Relaxed structures from a DFT study of a C vacancy near the interface of SiO2 on 4H-SiC(11-20)

They can include metastable forms and reference structures, such as a clean host or a free molecule. Learned potentials proposed many of the starting structures, and made any amorphous part.

A periodic cell (C79H4O57Si106, charge -2), relaxed in r2SCAN:
246
Lattice="10.6618 0 0 0 10.0772 0 0.455 0.5969 26.1351" pbc="T T T"
C 7.995 2.106 0.321
C 2.811 2.003 0.6
Si 2.785 0.087 0.69
C 4.568 7.043 0.715
C 10.105 7.071 0.656
Si 0.976 2.485 0.776
Si 6.28 2.738 0.763
C 0.915 4.398 0.793
C 6.313 4.602 0.844
Si 4.556 5.166 0.759
Si 9.919 5.252 0.79
Si 6.361 7.683 0.767
C 1.05 9.432 0.778
Si 1.196 7.588 0.867
C 6.419 9.444 1.013
Si 8.957 2.613 2.081
C 10.68 1.879 2.234
Si 3.683 2.604 2.205
Si 9.217 7.762 2.195
Si 5.477 0.101 2.292
C 5.457 2.012 2.288
C 3.664 4.493 2.263
C 9.014 4.523 2.268
Si 1.885 5.078 2.297
Si 7.271 5.205 2.335
C 7.355 7.087 2.273
Si 3.706 7.672 2.286
C 3.654 9.566 2.267
Si 10.451 9.933 2.307
C 1.969 6.955 2.387
C 8.084 2.091 3.741
Si 2.729 0.095 3.766
Si 8.187 0.198 3.751
C 2.746 1.991 3.751
Si 0.94 2.565 3.761
Si 6.324 2.658 3.807
C 0.987 4.463 3.824
C 6.331 4.547 3.834
Si 9.886 5.125 3.81
Si 4.565 5.164 3.793
C 9.923 7.01 3.821
C 4.62 7.061 3.803
Si 1.017 7.636 3.845
Si 6.411 7.722 3.79
C 0.951 9.511 3.808
C 6.36 9.593 3.865
Si 5.449 0.124 5.344
C 5.425 2.021 5.348
C 10.75 1.99 5.339
Si 3.646 2.628 5.295
Si 8.976 2.645 5.292
C 3.665 4.52 5.332
Si 1.888 5.133 5.336
Si 7.225 5.169 5.348
Si 3.689 7.679 5.321
Si 9.013 7.685 5.322
C 3.651 9.566 5.33
Si 10.75 10.172 5.334
C 8.996 4.525 5.359
C 1.918 7.027 5.375
C 7.245 7.059 5.354
C 8.989 9.567 5.376
C 2.763 2.015 6.856
C 8.094 2.017 6.86
Si 0.983 2.632 6.859
Si 6.32 2.645 6.866
C 0.998 4.52 6.888
C 6.33 4.534 6.891
Si 4.556 5.161 6.859
Si 9.889 5.166 6.866
C 4.57 7.056 6.87
C 9.9 7.059 6.882
Si 1.013 7.677 6.878
Si 6.344 7.69 6.864
C 0.998 9.565 6.891
C 6.319 9.574 6.905
Si 2.769 10.196 6.856
Si 8.097 10.198 6.869
C 5.429 2.026 8.424
C 10.759 2.022 8.426
Si 3.652 2.645 8.384
Si 8.984 2.648 8.389
C 3.666 4.534 8.41
C 8.998 4.538 8.413
Si 1.892 5.164 8.408
Si 7.224 5.172 8.406
C 1.901 7.059 8.425
C 7.233 7.065 8.413
Si 3.675 7.686 8.388
Si 9.007 7.693 8.401
C 3.659 9.574 8.412
C 8.987 9.579 8.43
Si 5.435 10.208 8.413
Si 10.762 10.203 8.409
C 2.759 2.024 9.928
C 8.092 2.032 9.947
Si 4.561 5.17 9.934
Si 9.893 5.175 9.931
C 4.571 7.064 9.925
C 9.902 7.069 9.948
Si 1.011 7.695 9.944
Si 6.346 7.696 9.931
Si 2.764 10.207 9.934
Si 8.099 10.213 9.943
Si 0.985 2.654 9.957
Si 6.317 2.655 9.951
C 1.005 4.541 9.963
C 6.337 4.544 9.958
C 0.988 9.587 9.965
C 6.321 9.585 9.961
Si 3.64 2.652 11.449
Si 3.683 7.686 11.442
C 5.416 2.041 11.508
C 10.746 2.053 11.536
Si 8.976 2.664 11.471
C 3.672 4.535 11.48
C 9.011 4.552 11.475
Si 1.906 5.181 11.488
Si 7.234 5.181 11.476
C 1.908 7.075 11.483
C 7.26 7.077 11.469
Si 9.03 7.709 11.473
C 3.654 9.576 11.482
C 8.983 9.595 11.49
Si 5.419 10.225 11.478
Si 10.757 10.229 11.494
C 2.708 2.014 12.94
C 4.63 7.014 12.921
C 8.055 2.027 13.011
C 6.355 4.552 13.04
Si 4.574 5.138 13.014
Si 9.928 5.211 12.979
C 9.934 7.093 13.025
Si 1.053 7.723 13.024
Si 6.364 7.72 12.968
C 0.975 9.599 13.039
C 6.283 9.611 13.016
Si 2.741 10.211 13.005
Si 8.061 10.206 13.01
Si 0.99 2.703 13.08
Si 6.302 2.67 13.054
C 1.057 4.6 13.07
Si 8.943 2.718 14.446
Si 3.84 7.665 14.412
Si 3.538 2.582 14.458
C 9.015 4.598 14.491
Si 7.264 5.287 14.509
C 7.241 7.149 14.521
C 2.057 7.19 14.547
Si 9.001 7.688 14.542
C 3.7 9.507 14.493
C 8.964 9.542 14.497
Si 10.674 10.198 14.536
C 5.325 2.031 14.589
C 10.685 2.019 14.612
C 3.699 4.485 14.604
Si 1.968 5.31 14.612
Si 5.423 10.214 14.591
H 8.476 9.913 15.405
H 2.84 2.079 15.657
O 0.937 5.04 15.845
O 4.743 7.26 15.755
O 3.037 9.471 15.819
O 5.435 2.689 15.906
O 6.418 4.995 15.877
Si 9.992 5.304 15.924
O 9.682 6.914 15.873
O 0.539 9.446 15.892
O 6.174 9.471 15.854
O 8.391 2.341 15.962
O 0.28 2.417 16.028
Si 4.962 4.286 15.999
Si 6.277 7.825 15.983
Si 1.769 8.392 15.966
Si 9.611 2.809 16.951
O 9.558 4.429 17.23
O 1.685 7.581 17.349
O 4.333 4.67 17.423
O 6.932 7.54 17.443
O 9.54 2.084 18.352
Si 1.774 7.875 18.932
Si 7.176 8.24 18.898
O 8.635 8.97 18.927
Si 4.581 4.359 18.983
O 5.875 9.19 19.133
O 3.359 8.116 19.179
O 0.685 9.048 19.233
O 4.096 2.86 19.255
O 6.161 4.46 19.306
O 3.674 10.503 19.638
Si 9.27 2.187 19.94
O 3.729 5.366 19.887
O 1.423 6.598 19.865
Si 4.426 9.12 19.859
Si 9.897 9.29 19.931
O 7.196 7.209 20.12
Si 3.315 1.852 20.219
O 1.734 2.15 20.186
O 7.734 2.571 20.25
O 9.711 0.73 20.445
O 10.171 3.302 20.667
Si 6.875 3.883 20.653
Si 2.476 5.794 20.813
Si 0.981 3.081 21.283
O 7.79 5.035 21.302
O 9.902 8.387 21.263
O 1.717 4.513 21.41
O 4.605 8.737 21.415
Si 7.196 6.512 21.58
O 5.683 3.61 21.699
O 3.721 1.937 21.772
O 3.051 6.698 22.025
O 5.679 6.46 22.131
O 6.155 1.227 22.414
Si 4.438 7.459 22.408
Si 5.05 2.397 22.555
O 0.975 2.364 22.733
O 8.086 7.277 22.673
Si 9.129 8.509 22.685
O 8.337 9.912 22.695
Si 7.511 1.082 23.288
O 8.392 2.446 23.379
O 4.47 7.946 23.93
O 10.158 8.352 23.907
O 4.64 2.83 24.037
Si 0.919 3.182 24.143
O 10.208 4.027 24.057
O 2.347 3.948 24.296
O 7.575 4.737 24.334
Si 8.722 3.539 24.592
O 6.995 0.88 24.761
Si 3.713 3.579 25.156
Si 4.022 8.335 25.439
Si 10.311 8.93 25.424
O 7.458 7.469 25.53
O 0.999 9.869 25.508
O 3.925 9.97 25.538
O 0.764 2.408 25.552
O 4.335 5.039 25.559
Si 7.714 5.849 25.55
O 9.302 5.557 25.739
O 2.546 7.677 25.702
O 9.177 10.026 25.656
H 5.866 2.954 25.79
Si 7.924 0.877 26.121
H 1.91 5.38 26.059

A periodic cell (C79H4O57Si106, charge +1, net moment 1 μB), relaxed in r2SCAN:
246
Lattice="10.6618 0 0 0 10.0772 0 0.455 0.5969 26.1351" pbc="T T T"
C 8.057 2.061 0.304
Si 2.768 0.156 0.649
C 2.788 2.069 0.577
Si 0.977 2.615 0.728
Si 6.302 2.683 0.695
Si 4.543 5.165 0.725
C 4.496 7.051 0.677
Si 6.276 7.61 0.703
C 0.887 4.526 0.771
C 6.313 4.572 0.793
Si 9.87 5.353 0.788
C 9.961 7.265 0.787
C 0.994 9.522 0.789
Si 1.102 7.674 0.868
C 6.464 9.411 0.98
Si 8.964 2.639 2.033
C 0.06 1.988 2.232
C 5.451 2.012 2.235
Si 3.672 2.643 2.18
C 3.653 4.526 2.24
C 8.991 4.551 2.246
C 3.647 9.594 2.224
Si 0.139 0.134 2.297
Si 5.439 0.127 2.264
Si 1.878 5.141 2.278
Si 7.222 5.169 2.306
C 7.249 7.076 2.261
Si 3.675 7.688 2.264
Si 9.022 7.669 2.314
C 1.928 7.019 2.352
O 9.118 9.503 2.512
C 2.765 2.026 3.736
C 8.118 2.003 3.666
Si 2.786 0.137 3.777
Si 8.094 0.143 3.845
Si 0.979 2.641 3.789
Si 6.324 2.637 3.77
C 0.989 4.52 3.807
C 6.327 4.528 3.812
Si 9.878 5.14 3.806
Si 4.548 5.16 3.788
C 4.576 7.063 3.784
C 9.89 7.053 3.822
Si 1.014 7.669 3.839
Si 6.344 7.682 3.809
C 1.004 9.568 3.802
C 6.355 9.57 3.805
Si 5.448 0.135 5.347
C 0.108 2.019 5.325
C 5.443 2.025 5.315
Si 3.659 2.65 5.301
Si 8.998 2.643 5.285
C 3.664 4.538 5.322
C 8.99 4.527 5.328
Si 1.888 5.16 5.345
Si 7.215 5.161 5.348
C 7.226 7.058 5.337
Si 3.676 7.686 5.33
C 3.672 9.578 5.313
C 8.999 9.577 5.331
Si 0.118 0.132 5.351
C 1.898 7.058 5.355
Si 8.996 7.678 5.358
C 2.775 2.028 6.841
C 8.104 2.028 6.831
Si 0.998 2.653 6.876
Si 6.326 2.654 6.867
C 1.001 4.539 6.875
C 6.33 4.54 6.875
Si 4.555 5.171 6.869
Si 9.887 5.165 6.873
C 4.561 7.066 6.857
C 9.893 7.063 6.873
Si 1.008 7.688 6.888
Si 6.334 7.69 6.876
C 1.004 9.578 6.872
C 6.331 9.579 6.872
Si 2.781 10.212 6.864
Si 8.103 10.213 6.879
C 5.439 2.033 8.403
C 10.769 2.034 8.413
Si 3.661 2.656 8.392
Si 8.993 2.659 8.394
C 3.669 4.544 8.4
C 9 4.545 8.399
Si 1.895 5.176 8.419
Si 7.225 5.176 8.413
C 1.899 7.071 8.411
C 7.23 7.071 8.4
Si 3.674 7.695 8.398
Si 9.004 7.695 8.413
C 3.665 9.583 8.396
C 8.998 9.585 8.401
Si 5.44 10.216 8.413
Si 10.773 10.218 8.418
C 2.768 2.033 9.917
C 8.101 2.039 9.929
C 6.341 4.55 9.946
Si 4.565 5.178 9.944
Si 9.898 5.182 9.937
C 4.572 7.072 9.916
C 9.905 7.077 9.936
Si 6.347 7.702 9.939
C 6.328 9.592 9.941
Si 2.772 10.218 9.94
Si 8.104 10.222 9.943
Si 0.995 2.664 9.969
Si 6.324 2.663 9.954
C 1.01 4.551 9.954
Si 1.014 7.704 9.951
C 0.995 9.595 9.951
Si 3.687 7.693 11.45
C 5.425 2.047 11.495
C 10.755 2.06 11.528
Si 3.649 2.66 11.455
Si 8.985 2.671 11.473
C 3.678 4.542 11.475
C 9.017 4.559 11.465
Si 1.912 5.189 11.495
Si 7.24 5.188 11.481
C 1.913 7.083 11.473
C 7.264 7.084 11.459
Si 9.034 7.715 11.479
C 3.661 9.583 11.471
C 8.991 9.601 11.472
Si 5.425 10.232 11.479
Si 10.765 10.238 11.499
C 2.717 2.021 12.934
C 4.636 7.02 12.916
C 8.064 2.032 12.997
C 6.362 4.557 13.033
Si 4.581 5.145 13.022
Si 9.936 5.217 12.983
C 9.94 7.099 13.016
Si 1.059 7.729 13.028
Si 6.369 7.725 12.974
C 0.983 9.606 13.031
C 6.29 9.616 13.006
Si 2.749 10.219 13.008
Si 8.068 10.213 13.007
Si 0.999 2.71 13.089
Si 6.312 2.676 13.055
C 1.065 4.606 13.064
Si 8.95 2.723 14.442
Si 3.85 7.669 14.418
Si 3.548 2.586 14.462
C 9.023 4.602 14.485
Si 7.275 5.293 14.51
C 2.065 7.194 14.541
C 7.249 7.153 14.519
Si 9.009 7.692 14.545
C 3.711 9.512 14.489
C 8.972 9.546 14.486
Si 10.68 10.204 14.54
C 5.336 2.034 14.584
C 10.692 2.022 14.614
C 3.708 4.49 14.604
Si 1.977 5.316 14.619
Si 5.433 10.218 14.596
H 8.478 9.921 15.39
H 2.84 2.076 15.651
O 0.944 5.037 15.843
O 4.755 7.262 15.755
O 3.043 9.479 15.81
O 8.385 2.342 15.947
O 5.443 2.69 15.899
O 6.429 4.997 15.873
Si 9.999 5.303 15.928
O 9.693 6.915 15.865
O 0.544 9.444 15.889
O 6.188 9.473 15.851
O 10.936 2.417 16.031
Si 4.976 4.288 16.002
Si 6.29 7.828 15.993
Si 1.779 8.397 15.964
Si 9.598 2.806 16.95
O 9.556 4.425 17.228
O 1.713 7.575 17.339
O 4.363 4.66 17.436
O 6.957 7.542 17.45
O 9.494 2.072 18.347
Si 1.826 7.83 18.923
Si 7.209 8.204 18.922
Si 4.611 4.307 18.983
O 8.688 8.888 19.005
O 4.099 2.812 19.238
O 3.414 8.059 19.172
O 5.924 9.177 19.164
O 6.191 4.37 19.326
O 0.746 8.996 19.274
O 3.684 10.453 19.667
O 1.471 6.538 19.835
Si 9.281 2.135 19.939
O 3.79 5.305 19.93
Si 4.463 9.079 19.853
Si 9.966 9.245 19.969
O 7.179 7.152 20.14
Si 3.303 1.813 20.192
O 1.721 2.11 20.159
O 7.747 2.474 20.334
O 9.788 0.7 20.439
O 10.163 3.272 20.669
Si 6.898 3.809 20.674
Si 2.506 5.743 20.799
Si 0.984 3.053 21.247
O 7.788 4.974 21.343
O 1.73 4.473 21.41
O 10.001 8.394 21.357
O 4.636 8.691 21.417
Si 7.207 6.459 21.592
O 5.724 3.521 21.743
O 3.668 1.941 21.764
O 3.063 6.644 22.03
O 5.711 6.431 22.218
Si 4.441 7.416 22.39
O 8.18 9.868 22.455
O 5.987 1.127 22.645
Si 4.976 2.374 22.569
O 0.972 2.363 22.733
O 8.135 7.214 22.685
Si 9.067 8.53 22.662
Si 7.447 0.957 23.266
O 8.291 2.344 23.412
O 4.402 7.936 23.923
O 4.561 2.854 24.046
O 10.139 4.015 24.011
Si 0.886 3.227 24.091
O 9.873 8.639 24.065
O 2.28 4.047 24.297
O 7.576 4.687 24.343
Si 8.691 3.471 24.527
O 7.282 10.587 24.792
Si 3.653 3.646 25.107
Si 3.93 8.354 25.389
O 4.313 5.077 25.531
Si 7.722 5.841 25.497
O 7.397 7.458 25.496
O 3.892 10 25.529
O 0.739 2.513 25.55
Si 10.003 9.195 25.582
O 0.755 10.07 25.634
H 5.93 2.844 25.705
O 9.329 5.706 25.683
O 2.408 7.803 25.675
H 1.875 5.5 26.029
Si 8.232 0.728 26.112

A periodic cell (C79H4O57Si106), relaxed in r2SCAN:
246
Lattice="10.6618 0 0 0 10.0772 0 0.455 0.5969 26.1351" pbc="T T T"
C 8.041 2.061 0.288
C 2.785 2.063 0.584
Si 2.772 0.144 0.661
Si 0.975 2.605 0.737
Si 6.292 2.675 0.699
Si 4.544 5.173 0.735
C 4.494 7.053 0.689
Si 6.275 7.691 0.717
C 0.88 4.517 0.779
C 6.305 4.568 0.805
Si 9.864 5.352 0.798
C 9.955 7.258 0.79
C 0.989 9.517 0.796
Si 1.092 7.667 0.868
C 6.403 9.457 0.93
Si 8.95 2.631 2.018
Si 5.469 0.105 2.226
C 0.052 1.979 2.236
C 5.448 2.008 2.244
Si 3.678 2.635 2.184
C 3.648 4.52 2.248
C 3.645 9.589 2.237
Si 0.129 0.122 2.301
C 8.985 4.54 2.253
Si 1.875 5.137 2.281
Si 7.215 5.171 2.314
C 7.239 7.06 2.272
Si 3.671 7.689 2.265
Si 9.002 7.667 2.311
C 1.921 7.013 2.357
O 9.13 9.49 2.543
C 2.759 2.02 3.743
C 8.111 1.994 3.667
Si 2.786 0.128 3.776
Si 8.073 0.13 3.835
Si 0.973 2.634 3.788
Si 6.316 2.628 3.768
C 0.982 4.514 3.813
C 6.321 4.519 3.823
Si 9.869 5.135 3.804
Si 4.545 5.157 3.789
C 9.882 7.047 3.825
C 4.57 7.058 3.792
Si 1.005 7.665 3.837
Si 6.34 7.687 3.806
C 1 9.564 3.811
C 6.334 9.569 3.832
Si 0.108 0.125 5.349
C 0.101 2.014 5.33
C 5.436 2.018 5.324
Si 3.654 2.643 5.3
Si 8.989 2.636 5.277
C 3.657 4.533 5.328
C 8.983 4.52 5.333
Si 1.882 5.156 5.343
Si 7.208 5.158 5.347
C 7.219 7.053 5.346
Si 3.671 7.683 5.327
C 3.664 9.573 5.325
C 8.989 9.574 5.337
Si 5.444 0.125 5.351
C 1.892 7.053 5.36
Si 8.987 7.675 5.354
C 2.768 2.025 6.847
C 8.098 2.023 6.835
Si 0.992 2.648 6.873
Si 6.318 2.649 6.864
C 0.995 4.535 6.88
C 6.325 4.536 6.882
Si 4.55 5.168 6.867
Si 9.881 5.161 6.869
C 4.556 7.062 6.863
C 9.887 7.059 6.877
Si 1.002 7.684 6.885
Si 6.33 7.688 6.875
C 0.996 9.574 6.878
C 6.324 9.576 6.89
Si 2.775 10.207 6.863
Si 8.096 10.208 6.877
C 5.433 2.03 8.41
C 10.763 2.031 8.417
Si 3.655 2.653 8.391
Si 8.987 2.655 8.389
C 3.664 4.541 8.405
C 8.995 4.542 8.402
Si 1.89 5.173 8.416
Si 7.219 5.173 8.411
C 1.894 7.069 8.415
C 7.226 7.068 8.406
Si 3.67 7.692 8.396
Si 8.999 7.692 8.411
C 3.659 9.58 8.403
C 8.992 9.582 8.406
Si 5.435 10.213 8.416
Si 10.767 10.215 8.416
C 2.763 2.031 9.922
C 8.095 2.037 9.931
Si 4.561 5.176 9.942
Si 9.893 5.18 9.934
C 4.568 7.07 9.92
C 9.901 7.075 9.939
Si 1.01 7.702 9.949
Si 6.343 7.7 9.938
C 6.323 9.59 9.95
Si 2.768 10.215 9.939
Si 8.1 10.219 9.941
Si 0.989 2.662 9.966
Si 6.319 2.661 9.953
C 1.006 4.549 9.957
C 6.336 4.548 9.951
C 0.99 9.594 9.955
Si 3.684 7.692 11.449
C 5.42 2.046 11.499
C 10.751 2.059 11.531
Si 3.644 2.659 11.454
Si 8.98 2.67 11.47
C 3.675 4.541 11.479
C 9.013 4.558 11.467
Si 1.909 5.188 11.493
Si 7.236 5.186 11.48
C 1.91 7.082 11.475
C 7.261 7.083 11.463
Si 9.031 7.714 11.477
C 3.657 9.582 11.475
C 8.987 9.6 11.475
Si 5.421 10.231 11.48
Si 10.761 10.237 11.498
C 2.713 2.021 12.938
C 4.634 7.02 12.918
C 8.06 2.032 12.997
C 6.359 4.557 13.035
Si 4.578 5.144 13.022
Si 9.934 5.218 12.98
C 9.938 7.1 13.017
Si 1.058 7.729 13.026
Si 6.368 7.725 12.973
C 0.98 9.606 13.034
C 6.288 9.616 13.008
Si 2.746 10.218 13.008
Si 8.065 10.213 13.006
Si 0.995 2.71 13.088
Si 6.308 2.676 13.054
C 1.062 4.606 13.066
Si 8.947 2.724 14.438
Si 3.85 7.67 14.418
Si 3.545 2.587 14.463
C 9.021 4.604 14.483
Si 7.273 5.294 14.509
C 2.065 7.195 14.54
C 7.248 7.155 14.52
Si 9.007 7.693 14.542
C 3.709 9.513 14.489
C 8.97 9.547 14.488
Si 10.679 10.203 14.542
C 5.333 2.035 14.585
C 10.687 2.023 14.614
C 3.706 4.491 14.61
Si 1.975 5.316 14.618
Si 5.43 10.22 14.594
H 8.476 9.921 15.392
H 2.84 2.078 15.655
O 0.941 5.039 15.843
O 4.756 7.267 15.757
O 3.041 9.481 15.809
O 8.376 2.349 15.942
O 5.443 2.689 15.9
O 6.43 4.997 15.873
Si 9.997 5.307 15.924
O 9.693 6.918 15.864
O 0.542 9.441 15.891
O 6.185 9.478 15.851
O 10.927 2.421 16.031
Si 4.978 4.286 16.007
Si 6.292 7.834 15.995
Si 1.779 8.395 15.963
Si 9.586 2.815 16.946
O 9.549 4.434 17.224
O 1.731 7.564 17.331
O 4.379 4.657 17.446
O 6.966 7.557 17.448
O 9.472 2.087 18.341
Si 1.847 7.824 18.916
Si 7.219 8.214 18.926
Si 4.636 4.302 18.995
O 8.7 8.896 19.012
O 4.122 2.807 19.242
O 3.435 8.06 19.163
O 5.935 9.19 19.166
O 6.217 4.361 19.332
O 0.763 8.987 19.251
O 3.687 10.453 19.666
O 1.495 6.53 19.824
Si 9.301 2.146 19.939
O 3.813 5.303 19.935
Si 4.473 9.084 19.859
Si 9.992 9.249 19.965
O 7.175 7.146 20.124
Si 3.322 1.814 20.203
O 1.743 2.121 20.165
O 9.852 0.717 20.401
O 7.772 2.481 20.357
O 10.188 3.29 20.65
Si 6.918 3.817 20.695
Si 2.526 5.744 20.802
Si 0.999 3.06 21.254
O 10.043 8.401 21.35
O 1.749 4.478 21.412
O 7.8 4.995 21.351
O 4.641 8.698 21.42
Si 7.214 6.482 21.594
O 5.73 3.53 21.745
O 3.691 1.938 21.77
O 3.073 6.656 22.024
O 5.716 6.443 22.213
O 8.226 9.924 22.307
Si 4.448 7.427 22.405
O 6.014 1.135 22.637
Si 4.997 2.375 22.583
Si 9.081 8.583 22.641
O 0.971 2.372 22.734
O 8.132 7.276 22.658
Si 7.513 0.989 23.188
O 8.266 2.425 23.35
O 4.397 7.936 23.932
O 4.563 2.861 24.047
O 10.14 4.022 24.015
Si 0.882 3.231 24.104
O 9.861 8.697 24.051
O 2.284 4.04 24.3
O 7.571 4.727 24.343
Si 8.676 3.495 24.526
O 7.483 10.514 24.661
Si 3.656 3.643 25.122
Si 3.929 8.351 25.408
O 4.308 5.078 25.542
Si 7.712 5.863 25.522
O 7.393 7.472 25.52
O 3.851 9.994 25.518
O 0.737 2.509 25.554
Si 9.974 9.223 25.596
O 0.759 10.06 25.637
H 5.915 2.862 25.705
O 9.321 5.7 25.696
O 2.404 7.787 25.682
H 1.871 5.493 26.04
Si 8.161 0.702 26.124

A periodic cell (C79H4O57Si106, charge -1, net moment 1 μB), relaxed in r2SCAN:
246
Lattice="10.6618 0 0 0 10.0772 0 0.455 0.5969 26.1351" pbc="T T T"
C 8.043 2.057 0.284
C 2.79 2.062 0.586
Si 2.775 0.14 0.663
Si 6.295 2.668 0.705
Si 4.548 5.172 0.744
C 4.498 7.049 0.694
Si 6.278 7.691 0.727
Si 0.983 2.613 0.751
C 0.884 4.521 0.781
C 6.308 4.561 0.81
Si 9.866 5.357 0.807
C 9.96 7.258 0.792
C 1.005 9.518 0.785
Si 1.097 7.669 0.874
C 6.399 9.459 0.919
Si 8.957 2.628 2.027
Si 5.472 0.095 2.23
C 0.061 1.985 2.237
C 5.451 2.002 2.247
Si 3.68 2.633 2.19
C 3.649 9.586 2.237
Si 0.146 0.128 2.292
C 3.65 4.519 2.252
C 8.988 4.541 2.256
Si 1.876 5.138 2.288
Si 7.218 5.172 2.32
C 7.239 7.055 2.272
Si 3.674 7.689 2.273
Si 9.002 7.678 2.322
C 1.922 7.015 2.364
O 9.129 9.485 2.538
C 2.762 2.019 3.744
C 8.111 1.993 3.667
Si 2.779 0.128 3.772
Si 0.977 2.634 3.786
Si 6.321 2.627 3.772
C 0.985 4.514 3.817
C 6.321 4.518 3.826
Si 9.873 5.14 3.807
Si 4.547 5.158 3.794
C 9.883 7.041 3.826
C 4.567 7.056 3.8
Si 0.997 7.671 3.849
Si 6.338 7.689 3.804
C 1.002 9.565 3.808
C 6.322 9.564 3.834
Si 8.063 0.127 3.851
Si 5.446 0.123 5.348
C 0.1 2.008 5.326
C 5.435 2.017 5.324
Si 3.656 2.642 5.298
Si 8.986 2.633 5.273
C 3.658 4.53 5.331
C 8.985 4.519 5.335
Si 1.883 5.159 5.343
Si 7.211 5.159 5.346
C 7.222 7.054 5.348
Si 3.669 7.685 5.33
C 3.661 9.574 5.33
C 8.99 9.573 5.344
Si 0.106 10.187 5.345
C 1.893 7.052 5.364
Si 8.998 7.681 5.351
C 2.767 2.024 6.846
C 8.098 2.024 6.835
Si 0.989 2.646 6.866
Si 6.32 2.648 6.858
C 0.994 4.533 6.88
C 6.324 4.535 6.883
Si 4.55 5.169 6.865
Si 9.881 5.162 6.866
C 4.555 7.061 6.865
C 9.884 7.057 6.884
Si 0.996 7.689 6.879
Si 6.328 7.689 6.873
C 0.995 9.576 6.884
C 6.323 9.574 6.892
Si 2.77 10.206 6.862
Si 8.093 10.21 6.865
C 5.431 2.028 8.408
C 10.76 2.031 8.416
Si 3.653 2.651 8.385
Si 8.985 2.654 8.383
C 3.663 4.54 8.406
C 8.994 4.54 8.403
Si 1.888 5.173 8.412
Si 7.219 5.174 8.408
C 1.892 7.068 8.416
C 7.225 7.066 8.408
Si 3.669 7.693 8.393
Si 8.998 7.693 8.409
C 3.657 9.58 8.406
C 8.989 9.582 8.41
Si 5.433 10.207 8.412
Si 10.765 10.214 8.412
C 2.76 2.03 9.921
C 8.093 2.036 9.931
Si 6.317 2.659 9.947
Si 4.559 5.176 9.937
Si 9.891 5.181 9.929
C 4.566 7.068 9.921
C 9.899 7.074 9.941
Si 1.007 7.702 9.945
Si 6.34 7.701 9.931
Si 2.764 10.214 9.933
Si 8.098 10.217 9.938
Si 0.987 2.661 9.959
C 1.004 4.548 9.957
C 6.334 4.547 9.951
C 0.987 9.593 9.957
C 6.321 9.589 9.952
Si 3.641 2.658 11.448
Si 3.681 7.691 11.444
C 5.417 2.045 11.498
C 10.747 2.058 11.529
Si 8.977 2.668 11.464
C 3.672 4.54 11.478
C 9.011 4.556 11.466
Si 1.906 5.187 11.488
Si 7.234 5.185 11.474
C 1.907 7.081 11.476
C 7.259 7.082 11.463
Si 9.029 7.715 11.472
C 3.654 9.581 11.477
C 8.984 9.6 11.478
Si 5.419 10.23 11.476
Si 10.758 10.234 11.494
C 2.71 2.02 12.936
C 4.632 7.019 12.918
C 8.056 2.031 12.997
Si 6.305 2.675 13.048
C 6.356 4.556 13.035
Si 4.575 5.144 13.017
Si 9.931 5.217 12.975
C 9.935 7.099 13.018
Si 1.055 7.729 13.021
Si 6.366 7.724 12.968
C 0.977 9.605 13.035
C 6.285 9.615 13.009
Si 2.744 10.216 13.004
Si 8.063 10.211 13.003
Si 0.992 2.708 13.081
C 1.059 4.605 13.066
Si 8.943 2.724 14.434
Si 3.848 7.67 14.414
Si 3.541 2.587 14.458
C 9.018 4.604 14.482
Si 7.269 5.294 14.505
C 2.062 7.194 14.539
C 7.245 7.154 14.519
Si 9.004 7.693 14.538
C 3.706 9.512 14.488
C 8.967 9.547 14.489
Si 10.676 10.202 14.538
C 5.329 2.034 14.581
C 10.683 2.022 14.612
C 3.704 4.49 14.609
Si 1.972 5.316 14.612
Si 5.427 10.219 14.588
H 8.474 9.919 15.395
H 2.84 2.08 15.654
O 0.939 5.041 15.841
O 4.753 7.268 15.758
O 3.039 9.48 15.811
O 8.376 2.35 15.942
O 5.443 2.69 15.898
O 6.428 4.998 15.873
Si 9.994 5.308 15.918
O 9.689 6.919 15.865
O 0.54 9.442 15.892
O 6.181 9.48 15.851
O 10.926 2.421 16.031
Si 4.975 4.286 16.001
Si 6.289 7.835 15.989
Si 1.777 8.395 15.958
Si 9.587 2.817 16.942
O 9.549 4.437 17.222
O 1.729 7.566 17.33
O 4.379 4.655 17.444
O 6.963 7.561 17.446
O 9.474 2.094 18.34
Si 1.845 7.825 18.914
Si 7.216 8.214 18.924
Si 4.637 4.304 18.992
O 8.697 8.896 19.016
O 4.113 2.813 19.245
O 3.432 8.066 19.162
O 5.934 9.191 19.169
O 6.217 4.356 19.329
O 0.76 8.986 19.252
O 3.691 10.457 19.663
O 1.496 6.53 19.822
Si 9.305 2.151 19.939
O 3.819 5.312 19.93
Si 4.472 9.086 19.862
Si 9.99 9.249 19.97
O 7.169 7.142 20.117
Si 3.323 1.815 20.21
O 1.743 2.113 20.174
O 9.855 0.719 20.394
O 7.776 2.486 20.354
O 10.194 3.291 20.652
Si 6.918 3.818 20.697
Si 2.531 5.746 20.8
Si 1.003 3.058 21.264
O 7.798 5 21.347
O 1.759 4.475 21.403
O 10.043 8.405 21.354
O 4.637 8.699 21.422
Si 7.21 6.486 21.593
O 5.726 3.53 21.739
O 3.697 1.934 21.773
O 3.071 6.66 22.021
O 5.711 6.443 22.204
O 8.232 9.935 22.3
Si 4.446 7.43 22.413
O 6.022 1.14 22.636
Si 5.002 2.377 22.59
O 8.124 7.288 22.648
Si 9.08 8.592 22.649
O 0.976 2.374 22.741
Si 7.521 0.996 23.194
O 8.266 2.435 23.35
O 4.399 7.933 23.936
O 4.566 2.869 24.046
O 10.143 4.018 24.013
Si 0.887 3.232 24.118
O 9.859 8.696 24.054
O 2.291 4.038 24.297
O 7.577 4.73 24.343
Si 8.679 3.497 24.542
O 7.501 10.507 24.657
Si 3.659 3.643 25.135
Si 3.936 8.352 25.42
O 4.312 5.079 25.544
Si 7.714 5.859 25.533
O 7.393 7.467 25.522
O 3.871 9.995 25.515
O 0.744 2.512 25.563
Si 9.98 9.222 25.609
O 0.765 10.055 25.624
H 5.917 2.86 25.709
O 9.324 5.692 25.701
O 2.412 7.787 25.684
H 1.875 5.504 26.044
Si 8.17 0.697 26.131
